Relaxed structures: Fm-3m Ir(110) on R-3m CdCl2(0001)

5 cells of Ir(110) on 4 of CdCl2(0001), with [001] along [1-210]; the film is strained by +0.2% and −1.8% in the plane and +0.5% along its normal. The learned potential PET-MAD placed the film on the substrate, for up to three pairs of terminations. DFT then relaxed up to 6 Å on each side of the interface, with the rest of the substrate held and the rest of the film rigid, and the same atoms of each slab alone.

The interface (Cd16Cl32Ir45), relaxed in r2SCAN+rVV10:
93
Lattice="3.8401 0 0 0 13.3026 0 0 0 48" pbc="T T F"
Cl 1.917 1.107 7.267
Cl 3.837 4.432 7.267
Cl 1.917 7.758 7.267
Cl 3.837 11.084 7.267
Cd 3.838 -0.001 8.71
Cd 1.918 3.325 8.71
Cd 3.838 6.651 8.71
Cd 1.918 9.976 8.71
Cl 3.838 2.217 10.146
Cl 1.918 5.542 10.146
Cl 3.838 8.868 10.146
Cl 1.918 12.194 10.146
Cl 0 0 13.108
Cl 1.92 3.326 13.108
Cl 0 6.651 13.108
Cl 1.92 9.977 13.108
Cd 0 2.217 14.547
Cd 1.92 5.543 14.547
Cd 0 8.868 14.547
Cd 1.92 12.194 14.547
Cl 1.92 1.109 15.986
Cl 0 4.434 15.986
Cl 1.92 7.76 15.986
Cl 0 11.085 15.986
Cl 0 2.217 18.9
Cl 1.92 5.543 18.9
Cl 0 8.868 18.9
Cl 1.92 12.194 18.9
Cd 1.92 1.109 20.339
Cd 0 4.434 20.339
Cd 1.92 7.76 20.339
Cd 0 11.085 20.339
Cl 0 0 21.779
Cl 1.92 3.326 21.779
Cl 0 6.651 21.779
Cl 1.92 9.977 21.779
Cl 0.014 4.484 24.643
Cl 1.887 7.75 24.633
Cl 3.822 11.11 24.707
Cl 1.923 1.013 24.793
Cd 1.939 3.346 26.043
Cd 1.864 9.923 26.038
Cd 0.007 6.67 26.099
Cd 0.014 13.284 26.299
Cl 0.023 2.354 27.526
Cl 1.978 5.622 27.599
Cl 3.678 8.8 27.62
Cl 1.99 11.955 27.665
Ir 2.738 8.659 30.043
Ir 2.721 0.687 30.136
Ir 2.731 3.293 30.116
Ir 2.708 5.956 30.052
Ir 2.709 11.354 30.072
Ir 0.801 1.994 31.35
Ir 0.806 4.65 31.32
Ir 0.801 7.317 31.295
Ir 0.799 9.984 31.302
Ir 0.803 12.649 31.34
Ir 2.724 0.667 32.742
Ir 2.724 3.33 32.719
Ir 2.721 5.991 32.662
Ir 2.727 8.649 32.659
Ir 2.717 11.305 32.677
Ir 0.802 2 34.079
Ir 0.804 4.666 34.072
Ir 0.802 7.32 34.062
Ir 0.802 9.974 34.065
Ir 0.803 12.631 34.076
Ir 2.723 0.667 35.423
Ir 2.723 3.328 35.423
Ir 2.723 5.988 35.423
Ir 2.723 8.649 35.423
Ir 2.723 11.309 35.423
Ir 0.803 1.998 36.746
Ir 0.803 4.658 36.746
Ir 0.803 7.319 36.746
Ir 0.803 9.979 36.746
Ir 0.803 12.64 36.746
Ir 2.724 0.666 38.128
Ir 2.724 3.327 38.128
Ir 2.724 5.987 38.128
Ir 2.724 8.648 38.128
Ir 2.724 11.308 38.128
Ir 0.806 1.997 39.529
Ir 0.806 4.658 39.529
Ir 0.806 7.318 39.529
Ir 0.806 9.979 39.529
Ir 0.806 12.639 39.529
Ir 2.728 0.667 40.737
Ir 2.728 3.327 40.737
Ir 2.728 5.988 40.737
Ir 2.728 8.648 40.737
Ir 2.728 11.309 40.737

The strained slab of Fm-3m Ir(110) alone (Ir45), relaxed in r2SCAN+rVV10:
45
Lattice="3.8401 0 0 0 13.3026 0 0 0 24" pbc="T T F"
Ir 2.729 0.659 6.681
Ir 2.728 3.319 6.681
Ir 2.729 5.98 6.681
Ir 2.729 8.64 6.681
Ir 2.729 11.301 6.681
Ir 0.808 1.989 7.897
Ir 0.808 4.65 7.896
Ir 0.808 7.31 7.897
Ir 0.809 9.971 7.897
Ir 0.808 12.631 7.896
Ir 2.728 0.659 9.305
Ir 2.728 3.32 9.305
Ir 2.728 5.98 9.306
Ir 2.728 8.641 9.305
Ir 2.728 11.301 9.306
Ir 0.808 1.989 10.652
Ir 0.808 4.65 10.652
Ir 0.808 7.31 10.652
Ir 0.808 9.971 10.652
Ir 0.808 12.631 10.652
Ir 2.728 0.659 12.008
Ir 2.728 3.32 12.008
Ir 2.728 5.98 12.008
Ir 2.728 8.64 12.008
Ir 2.728 11.301 12.008
Ir 0.808 1.989 13.331
Ir 0.808 4.65 13.331
Ir 0.808 7.31 13.331
Ir 0.808 9.971 13.331
Ir 0.808 12.631 13.331
Ir 2.73 0.658 14.713
Ir 2.73 3.319 14.713
Ir 2.73 5.979 14.713
Ir 2.73 8.64 14.713
Ir 2.73 11.3 14.713
Ir 0.812 1.989 16.114
Ir 0.812 4.649 16.114
Ir 0.812 7.31 16.114
Ir 0.812 9.97 16.114
Ir 0.812 12.631 16.114
Ir 2.733 0.659 17.322
Ir 2.733 3.319 17.322
Ir 2.733 5.98 17.322
Ir 2.733 8.64 17.322
Ir 2.733 11.301 17.322
